Relaxed structures: Cu2ZnGeS4

In Cu2ZnGeS4, one Ge atom in 4 was replaced by Na, Rh or Ta. All runs used one cell of 32 atoms, in which the atoms and the lattice relaxed.

Na substituting for Ge in Cu2ZnGeS4 (I-4), 1 in 4, relaxed in r2SCAN (VASP):
{"group": "I-4", "cell": {"a": 7.519, "c": 21.452}, "sites": [["Cu", "4e", 0, 0, 0.2452], ["Cu", "4f", 0, 0.5, 0.0071], ["Cu", "8g", 0.2443, 0.7474, 0.8781], ["Ge", "2a", 0, 0, 0], ["Ge", "2b", 0, 0, 0.5], ["Ge", "2d", 0, 0.5, 0.75], ["Na", "2c", 0, 0.5, 0.25], ["S", "8g", 0.0014, 0.7596, 0.4362], ["S", "8g", 0.0024, 0.2541, 0.6887], ["S", "8g", 0.0054, 0.7438, 0.9445], ["S", "8g", 0.0083, 0.2264, 0.1787], ["Zn", "8g", 0.2369, 0.2463, 0.8754]]}

Na substituting for Ge in Cu2ZnGeS4 (I-4), 1 in 4, relaxed in PBEsol (VASP):
{"group": "I-4", "cell": {"a": 7.467, "c": 21.337}, "sites": [["Cu", "4e", 0, 0, 0.2467], ["Cu", "4f", 0, 0.5, 0.0075], ["Cu", "8g", 0.2433, 0.7451, 0.8779], ["Ge", "2a", 0, 0, 0], ["Ge", "2b", 0, 0, 0.5], ["Ge", "2d", 0, 0.5, 0.75], ["Na", "2c", 0, 0.5, 0.25], ["S", "8g", 0.0029, 0.2511, 0.6883], ["S", "8g", 0.0029, 0.757, 0.4355], ["S", "8g", 0.0062, 0.7408, 0.9442], ["S", "8g", 0.0093, 0.2237, 0.1785], ["Zn", "8g", 0.2372, 0.2463, 0.8756]]}

Rh substituting for Ge in Cu2ZnGeS4 (I-4), 1 in 4, spin-polarized, relaxed in r2SCAN (VASP):
{"group": "I-4", "cell": {"a": 7.52, "c": 20.897}, "sites": [["Cu", "4e", 0, 0, 0.247], ["Cu", "4f", 0, 0.5, 0.0023], ["Cu", "8g", 0.245, 0.2465, 0.1255], ["Ge", "2a", 0, 0, 0], ["Ge", "2b", 0, 0, 0.5], ["Ge", "2d", 0, 0.5, 0.75], ["Rh", "2c", 0, 0.5, 0.25], ["S", "8g", 0.0028, 0.7552, 0.4373], ["S", "8g", 0.004, 0.2542, 0.6884], ["S", "8g", 0.0044, 0.7521, 0.9395], ["S", "8g", 0.0056, 0.2492, 0.1892], ["Zn", "8g", 0.2451, 0.7538, 0.1264]]}

Rh substituting for Ge in Cu2ZnGeS4 (I-4), 1 in 4, spin-polarized, relaxed in PBEsol (VASP):
{"group": "I-4", "cell": {"a": 7.464, "c": 20.791}, "sites": [["Cu", "4e", 0, 0, 0.2472], ["Cu", "4f", 0, 0.5, 0.002], ["Cu", "8g", 0.2467, 0.2467, 0.1255], ["Ge", "2a", 0, 0, 0], ["Ge", "2b", 0, 0, 0.5], ["Ge", "2d", 0, 0.5, 0.75], ["Rh", "2c", 0, 0.5, 0.25], ["S", "8g", 0.004, 0.7522, 0.437], ["S", "8g", 0.0047, 0.2509, 0.6883], ["S", "8g", 0.0048, 0.7496, 0.9389], ["S", "8g", 0.0071, 0.2497, 0.1894], ["Zn", "8g", 0.2447, 0.753, 0.1267]]}

Ta substituting for Ge in Cu2ZnGeS4 (I-4), 1 in 4, spin-polarized, relaxed in r2SCAN (VASP):
{"group": "I-4", "cell": {"a": 7.509, "c": 21.242}, "sites": [["Cu", "4e", 0, 0, 0.2494], ["Cu", "4f", 0, 0.5, 0.0035], ["Cu", "8g", 0.2481, 0.2516, 0.6244], ["Ge", "2a", 0, 0, 0], ["Ge", "2b", 0, 0, 0.5], ["Ge", "2d", 0, 0.5, 0.75], ["S", "8g", 0.0006, 0.248, 0.185], ["S", "8g", 0.0023, 0.7567, 0.4376], ["S", "8g", 0.0041, 0.2541, 0.6889], ["S", "8g", 0.0071, 0.7504, 0.9409], ["Ta", "2c", 0, 0.5, 0.25], ["Zn", "8g", 0.2427, 0.2542, 0.8769]]}

Ta substituting for Ge in Cu2ZnGeS4 (I-4), 1 in 4, spin-polarized, relaxed in PBEsol (VASP):
{"group": "I-4", "cell": {"a": 7.476, "c": 21.073}, "sites": [["Cu", "4e", 0, 0, 0.2503], ["Cu", "4f", 0, 0.5, 0.0019], ["Cu", "8g", 0.2491, 0.2504, 0.6251], ["Ge", "2a", 0, 0, 0], ["Ge", "2b", 0, 0, 0.5], ["Ge", "2d", 0, 0.5, 0.75], ["S", "8g", 0.001, 0.2465, 0.1865], ["S", "8g", 0.004, 0.7509, 0.4374], ["S", "8g", 0.0048, 0.2511, 0.6884], ["S", "8g", 0.0078, 0.7479, 0.9393], ["Ta", "2c", 0, 0.5, 0.25], ["Zn", "8g", 0.2454, 0.2545, 0.8772]]}
